Relaxed crystal structures

AlTe (P63/mmc), relaxed in r2SCAN:
{"group": "P6_3/mmc", "cell": {"a": 4.099, "c": 17.987}, "sites": [["Al", "4f", "1/3", "2/3", 0.1786], ["Te", "4f", "1/3", "2/3", 0.6086]]}

Al2TeS4 (P4/mcc), relaxed in r2SCAN:
{"group": "P4/mcc", "cell": {"a": 7.512, "c": 6.149}, "sites": [["Te", "2b", 0, 0, 0], ["Al", "4f", 0, 0.5, 0.25], ["S", "8m", 0.1583, 0.3414, 0]]}

Al2TeS4 (I4/m), relaxed in r2SCAN:
{"group": "I4/m", "cell": {"a": 7.42, "c": 6.078}, "sites": [["Te", "2a", 0, 0, 0], ["Al", "4d", 0, 0.5, 0.25], ["S", "8h", 0.1523, 0.3309, 0]]}

CuAlTe2 (P-3m1), relaxed in r2SCAN:
{"group": "P-3m1", "cell": {"a": 4.266, "c": 14.689}, "sites": [["Cu", "2d", "1/3", "2/3", 0.9169], ["Te", "2d", "1/3", "2/3", 0.1157], ["Al", "2d", "1/3", "2/3", 0.2906], ["Te", "2d", "1/3", "2/3", 0.6304]]}

CuAlTe2 (Pna21), relaxed in r2SCAN:
{"group": "Pna2_1", "cell": {"a": 7.341, "b": 8.511, "c": 7.019}, "sites": [["Cu", "4a", 0.0879, 0.6246, 0], ["Al", "4a", 0.0798, 0.1256, -0.0037], ["Te", "4a", 0.0823, 0.1306, 0.3736], ["Te", "4a", 0.0825, 0.6194, 0.3674]]}

Cu5AlS4 (I-4), relaxed in r2SCAN:
{"group": "I-4", "cell": {"a": 8.674, "c": 5.34}, "sites": [["Al", "2a", 0, 0, 0], ["Cu", "2b", 0, 0, 0.5], ["Cu", "8g", 0.1493, 0.242, 0.5406], ["S", "8g", 0.2089, 0.0769, 0.2285]]}

CuAlTe2 (Pmc21), relaxed in r2SCAN:
{"group": "Pmc2_1", "cell": {"a": 4.23, "b": 7.379, "c": 7.022}, "sites": [["Cu", "2a", 0, 0.3286, 0], ["Al", "2b", 0.5, 0.8382, -0.0065], ["Te", "2a", 0, 0.3421, 0.3665], ["Te", "2b", 0.5, 0.8262, 0.3702]]}

CuAlTeS (Pmc21), relaxed in r2SCAN:
{"group": "Pmc2_1", "cell": {"a": 3.893, "b": 6.929, "c": 6.656}, "sites": [["Cu", "2a", 0, 0.3596, 0], ["Al", "2b", 0.5, 0.8132, 0.9432], ["S", "2a", 0, 0.3436, 0.3426], ["Te", "2b", 0.5, 0.8258, 0.3353]]}

Cu4Al4TeS7 (Pm), relaxed in SCAN:
{"group": "Pm", "cell": {"a": 9.108, "b": 3.731, "c": 9.047, "beta": 92.61}, "sites": [["Cu", "1a", 0.579, 0, 0.947], ["Cu", "1a", 0.0798, 0, 0.397], ["Cu", "1a", 0.1634, 0, 0.8268], ["Cu", "1a", 0.6572, 0, 0.335], ["Al", "1b", 0.3914, 0.5, 0.5546], ["Al", "1b", 0.9126, 0.5, 0.0685], ["Al", "1b", 0.8426, 0.5, 0.6494], ["Al", "1b", 0.3197, 0.5, 0.1564], ["Te", "1b", 0.5912, 0.5, 0.7638], ["S", "1a", 0.3418, 0, 0.0153], ["S", "1a", 0.8552, 0, 0.5041], ["S", "1a", 0.7737, 0, 0.1081], ["S", "1a", 0.2517, 0, 0.5879], ["S", "1b", 0.0945, 0.5, 0.2496], ["S", "1b", 0.5029, 0.5, 0.3363], ["S", "1b", 0.0133, 0.5, 0.8423]]}

Cu4Al4TeS7 (P1), relaxed in SCAN:
{"group": "P1", "cell": {"a": 11.309, "b": 9.824, "c": 9.794, "alpha": 100.81, "beta": 67.13, "gamma": 112.83}, "sites": [["Cu", "1a", 0, 0, 0], ["Cu", "1a", 0.3285, 0.0015, 0.0035], ["Al", "1a", 0.6702, -0.0053, -0.0001], ["Al", "1a", -0.0007, 0.2248, 0.7342], ["Al", "1a", 0.3355, 0.2313, 0.7299], ["Cu", "1a", 0.6612, 0.2243, 0.7341], ["Cu", "1a", -0.0051, 0.4936, 0.5099], ["Cu", "1a", 0.3252, 0.4961, 0.5087], ["Al", "1a", 0.6688, 0.4925, 0.5035], ["Al", "1a", 0.0014, 0.7459, 0.2486], ["Al", "1a", 0.3373, 0.7496, 0.2461], ["Cu", "1a", 0.6636, 0.7499, 0.2513], ["Cu", "1a", 0.0981, 0.4095, 0.1262], ["Al", "1a", 0.4308, 0.4101, 0.1096], ["Cu", "1a", 0.7695, 0.4103, 0.1249], ["Al", "1a", 0.1189, 0.6813, 0.8257], ["Cu", "1a", 0.4605, 0.6923, 0.8262], ["Al", "1a", 0.7845, 0.6756, 0.8276], ["Cu", "1a", 0.1163, 0.9123, 0.5746], ["Al", "1a", 0.4442, 0.9105, 0.5733], ["Cu", "1a", 0.7835, 0.9105, 0.5782], ["Al", "1a", 0.1068, 0.1562, 0.3338], ["Cu", "1a", 0.4469, 0.1645, 0.3366], ["Al", "1a", 0.7732, 0.1548, 0.3369], ["Te", "1a", 0.0019, 0.4288, 0.9405], ["Te", "1a", 0.3292, 0.4392, 0.9331], ["Te", "1a", 0.6697, 0.4194, 0.9405], ["S", "1a", 0.9917, 0.1722, 0.1965], ["S", "1a", 0.3268, 0.1791, 0.1959], ["S", "1a", 0.6673, 0.1705, 0.1901], ["S", "1a", 0.0022, 0.6878, 0.6843], ["S", "1a", 0.3363, 0.6915, 0.6823], ["S", "1a", 0.6751, 0.6825, 0.679], ["S", "1a", 0.0047, 0.9301, 0.4288], ["S", "1a", 0.3374, 0.9301, 0.4292], ["S", "1a", 0.6646, 0.9306, 0.4396], ["S", "1a", 0.113, 0.6118, 0.2813], ["S", "1a", 0.4371, 0.6026, 0.2791], ["S", "1a", 0.7765, 0.6072, 0.2844], ["S", "1a", 0.1069, 0.8492, 0.0222], ["S", "1a", 0.4487, 0.8614, 0.0224], ["S", "1a", 0.7777, 0.8503, 0.0174], ["S", "1a", 0.1132, 0.0908, 0.7607], ["S", "1a", 0.4358, 0.0854, 0.7613], ["S", "1a", 0.7758, 0.0865, 0.7679], ["S", "1a", 0.1054, 0.3385, 0.5161], ["S", "1a", 0.4496, 0.3535, 0.5141], ["S", "1a", 0.7772, 0.3436, 0.5127]]}

Cu14Al14TeS27 (Pm), no spin, relaxed in r2SCAN:
{"group": "Pm", "cell": {"a": 14.415, "b": 3.701, "c": 19.681, "beta": 96.29}, "sites": [["Cu", "1a", 0.346, 0, 0.94], ["Cu", "1a", 0.5063, 0, 0.6718], ["Cu", "1a", 0.6503, 0, 0.3871], ["Cu", "1a", 0.7985, 0, 0.1029], ["Cu", "1a", 0.9339, 0, 0.814], ["Cu", "1a", 0.0776, 0, 0.5304], ["Cu", "1a", 0.2183, 0, 0.2504], ["Cu", "1a", 0.1437, 0, 0.0535], ["Cu", "1a", 0.2834, 0, 0.7635], ["Cu", "1a", 0.4295, 0, 0.4818], ["Cu", "1a", 0.5728, 0, 0.1949], ["Cu", "1a", 0.7197, 0, 0.9076], ["Cu", "1a", 0.8584, 0, 0.6228], ["Cu", "1a", 0.0001, 0, 0.3393], ["Al", "1b", 0.354, 0.5, 0.1381], ["Al", "1b", 0.5067, 0.5, 0.8402], ["Al", "1b", 0.6468, 0.5, 0.5561], ["Al", "1b", 0.7901, 0.5, 0.2717], ["Al", "1b", 0.9327, 0.5, 0.9856], ["Al", "1b", 0.0745, 0.5, 0.6986], ["Al", "1b", 0.2177, 0.5, 0.4158], ["Al", "1b", 0.5865, 0.5, 0.0317], ["Al", "1b", 0.7156, 0.5, 0.7442], ["Al", "1b", 0.8578, 0.5, 0.4609], ["Al", "1b", 0.0023, 0.5, 0.1762], ["Al", "1b", 0.1367, 0.5, 0.8863], ["Al", "1b", 0.2859, 0.5, 0.6032], ["Al", "1b", 0.4307, 0.5, 0.3209], ["Te", "1b", 0.409, 0.5, 0.0192], ["S", "1b", 0.5584, 0.5, 0.7352], ["S", "1b", 0.7003, 0.5, 0.4515], ["S", "1b", 0.8453, 0.5, 0.1676], ["S", "1b", 0.98, 0.5, 0.8788], ["S", "1b", 0.1282, 0.5, 0.5943], ["S", "1b", 0.2727, 0.5, 0.3122], ["S", "1b", 0.6291, 0.5, 0.9236], ["S", "1b", 0.7677, 0.5, 0.6394], ["S", "1b", 0.9097, 0.5, 0.356], ["S", "1b", 0.0523, 0.5, 0.0702], ["S", "1b", 0.194, 0.5, 0.783], ["S", "1b", 0.3387, 0.5, 0.4987], ["S", "1b", 0.4815, 0.5, 0.2156], ["S", "1a", 0.1901, 0, 0.9453], ["S", "1a", 0.3434, 0, 0.6607], ["S", "1a", 0.4879, 0, 0.3784], ["S", "1a", 0.6376, 0, 0.0927], ["S", "1a", 0.7722, 0, 0.8022], ["S", "1a", 0.9152, 0, 0.5189], ["S", "1a", 0.0571, 0, 0.2354], ["S", "1a", 0.4149, 0, 0.8437], ["S", "1a", 0.5564, 0, 0.5655], ["S", "1a", 0.6992, 0, 0.2803], ["S", "1a", 0.8426, 0, 0.9947], ["S", "1a", 0.9841, 0, 0.7078], ["S", "1a", 0.1269, 0, 0.4239], ["S", "1a", 0.2631, 0, 0.1433]]}

Cu4Al4TeS7 (Pm), relaxed in SCAN:
{"group": "Pm", "cell": {"a": 13.184, "b": 3.735, "c": 6.339, "beta": 91.48}, "sites": [["Cu", "1a", 0.802, 0, 0.375], ["Cu", "1a", 0.1542, 0, 0.6331], ["Cu", "1a", 0.6491, 0, 0.8521], ["Cu", "1a", 0.3327, 0, 0.1344], ["Al", "1b", 0.9016, 0.5, 0.8312], ["Al", "1b", 0.0956, 0.5, 0.1325], ["Al", "1b", 0.5748, 0.5, 0.3488], ["Al", "1b", 0.4003, 0.5, 0.6449], ["Te", "1b", 0.9082, 0.5, 0.237], ["S", "1b", 0.0738, 0.5, 0.7726], ["S", "1b", 0.5713, 0.5, 0.7073], ["S", "1b", 0.4056, 0.5, 0.2859], ["S", "1a", 0.8136, 0, 0.728], ["S", "1a", 0.1716, 0, 0.2692], ["S", "1a", 0.6479, 0, 0.2138], ["S", "1a", 0.3226, 0, 0.7728]]}

Cu4Al4TeS7 (Amm2), no spin, relaxed in r2SCAN:
{"group": "Amm2", "cell": {"a": 3.76, "b": 15.198, "c": 10.811}, "sites": [["Cu", "2a", 0, 0, 0.975], ["Cu", "2a", 0, 0, 0.51], ["Cu", "4d", 0, 0.2456, 0.0163], ["Al", "4e", 0.5, 0.135, 0.2751], ["Al", "4e", 0.5, 0.3757, 0.2555], ["Te", "2b", 0.5, 0, 0.1318], ["S", "2b", 0.5, 0, 0.6364], ["S", "4e", 0.5, 0.2503, 0.1401], ["S", "4d", 0, 0.1292, 0.3963], ["S", "4d", 0, 0.3706, 0.3756]]}

Cu15Al15TeS29 (Pm), no spin, relaxed in r2SCAN:
{"group": "Pm", "cell": {"a": 15.86, "b": 3.723, "c": 19.567, "beta": 105.22}, "sites": [["Cu", "1a", 0.986, 0, 0.981], ["Cu", "1a", 0.2049, 0, 0.9363], ["Cu", "1a", 0.402, 0, 0.8689], ["Cu", "1a", 0.5993, 0, 0.801], ["Cu", "1a", 0.8006, 0, 0.7352], ["Cu", "1a", 0.0011, 0, 0.668], ["Cu", "1a", 0.2023, 0, 0.6024], ["Cu", "1a", 0.4022, 0, 0.5362], ["Cu", "1a", 0.6023, 0, 0.4705], ["Cu", "1a", 0.8032, 0, 0.4054], ["Cu", "1a", 0.0013, 0, 0.3413], ["Cu", "1a", 0.2031, 0, 0.2698], ["Cu", "1a", 0.4099, 0, 0.2052], ["Cu", "1a", 0.6048, 0, 0.1372], ["Cu", "1a", 0.8021, 0, 0.0715], ["Al", "1b", 0.2168, 0.5, 0.1061], ["Al", "1b", 0.4069, 0.5, 0.0359], ["Al", "1b", 0.6029, 0.5, 0.9688], ["Al", "1b", 0.7973, 0.5, 0.899], ["Al", "1b", 0.0011, 0.5, 0.8312], ["Al", "1b", 0.2022, 0.5, 0.7683], ["Al", "1b", 0.4014, 0.5, 0.7018], ["Al", "1b", 0.6017, 0.5, 0.636], ["Al", "1b", 0.802, 0.5, 0.5701], ["Al", "1b", 0.0027, 0.5, 0.5045], ["Al", "1b", 0.2029, 0.5, 0.4369], ["Al", "1b", 0.4029, 0.5, 0.3706], ["Al", "1b", 0.6041, 0.5, 0.3056], ["Al", "1b", 0.8005, 0.5, 0.2393], ["Al", "1b", 0.9984, 0.5, 0.1792], ["Te", "1b", 0.0497, 0.5, 0.0657], ["S", "1b", 0.2587, 0.5, 0.0034], ["S", "1b", 0.4542, 0.5, 0.9359], ["S", "1b", 0.6488, 0.5, 0.8678], ["S", "1b", 0.8519, 0.5, 0.8021], ["S", "1b", 0.0532, 0.5, 0.7336], ["S", "1b", 0.2526, 0.5, 0.6695], ["S", "1b", 0.4528, 0.5, 0.6034], ["S", "1b", 0.653, 0.5, 0.5376], ["S", "1b", 0.8537, 0.5, 0.472], ["S", "1b", 0.0538, 0.5, 0.4065], ["S", "1b", 0.2539, 0.5, 0.3381], ["S", "1b", 0.4561, 0.5, 0.2729], ["S", "1b", 0.6524, 0.5, 0.2056], ["S", "1b", 0.85, 0.5, 0.1404], ["S", "1a", 0.2606, 0, 0.1733], ["S", "1a", 0.4546, 0, 0.1023], ["S", "1a", 0.6515, 0, 0.0351], ["S", "1a", 0.8417, 0, 0.9653], ["S", "1a", 0.0538, 0, 0.8946], ["S", "1a", 0.2517, 0, 0.8342], ["S", "1a", 0.4497, 0, 0.7674], ["S", "1a", 0.6507, 0, 0.7016], ["S", "1a", 0.8513, 0, 0.6355], ["S", "1a", 0.0523, 0, 0.5691], ["S", "1a", 0.2522, 0, 0.5024], ["S", "1a", 0.4522, 0, 0.4362], ["S", "1a", 0.6533, 0, 0.371], ["S", "1a", 0.8513, 0, 0.3045], ["S", "1a", 0.0528, 0, 0.2428]]}

Cu10Al10Te3S17 (Pm), relaxed in SCAN:
{"group": "Pm", "cell": {"a": 14.564, "b": 3.77, "c": 14.163, "beta": 87.7}, "sites": [["Cu", "1a", 0.356, 0, 0.913], ["Cu", "1a", 0.5654, 0, 0.5308], ["Cu", "1a", 0.7675, 0, 0.1328], ["Cu", "1a", 0.9832, 0, 0.7369], ["Cu", "1a", 0.1806, 0, 0.3454], ["Cu", "1a", 0.1286, 0, 0.0678], ["Cu", "1a", 0.3279, 0, 0.6638], ["Cu", "1a", 0.5267, 0, 0.2652], ["Cu", "1a", 0.7221, 0, 0.8803], ["Cu", "1a", 0.9181, 0, 0.4819], ["Al", "1b", 0.3219, 0.5, 0.1864], ["Al", "1b", 0.5307, 0.5, 0.7709], ["Al", "1b", 0.7273, 0.5, 0.3662], ["Al", "1b", 0.9308, 0.5, 0.9685], ["Al", "1b", 0.1335, 0.5, 0.5751], ["Al", "1b", 0.1608, 0.5, 0.8365], ["Al", "1b", 0.3647, 0.5, 0.4408], ["Al", "1b", 0.5695, 0.5, 0.0397], ["Al", "1b", 0.7479, 0.5, 0.624], ["Al", "1b", 0.9527, 0.5, 0.2232], ["Te", "1b", 0.3968, 0.5, 0.0196], ["Te", "1a", 0.8091, 0, 0.7243], ["Te", "1a", 0.008, 0, 0.3273], ["S", "1a", 0.1996, 0, 0.9172], ["S", "1a", 0.4062, 0, 0.5196], ["S", "1a", 0.6088, 0, 0.1215], ["S", "1a", 0.4407, 0, 0.777], ["S", "1a", 0.6369, 0, 0.3824], ["S", "1a", 0.8404, 0, 0.9864], ["S", "1a", 0.0428, 0, 0.5864], ["S", "1a", 0.2327, 0, 0.1922], ["S", "1b", 0.5944, 0.5, 0.6198], ["S", "1b", 0.7978, 0.5, 0.219], ["S", "1b", 0.0073, 0.5, 0.8246], ["S", "1b", 0.2106, 0.5, 0.4313], ["S", "1b", 0.2361, 0.5, 0.6914], ["S", "1b", 0.4337, 0.5, 0.2933], ["S", "1b", 0.6326, 0.5, 0.8906], ["S", "1b", 0.8273, 0.5, 0.4845], ["S", "1b", 0.0344, 0.5, 0.0827]]}
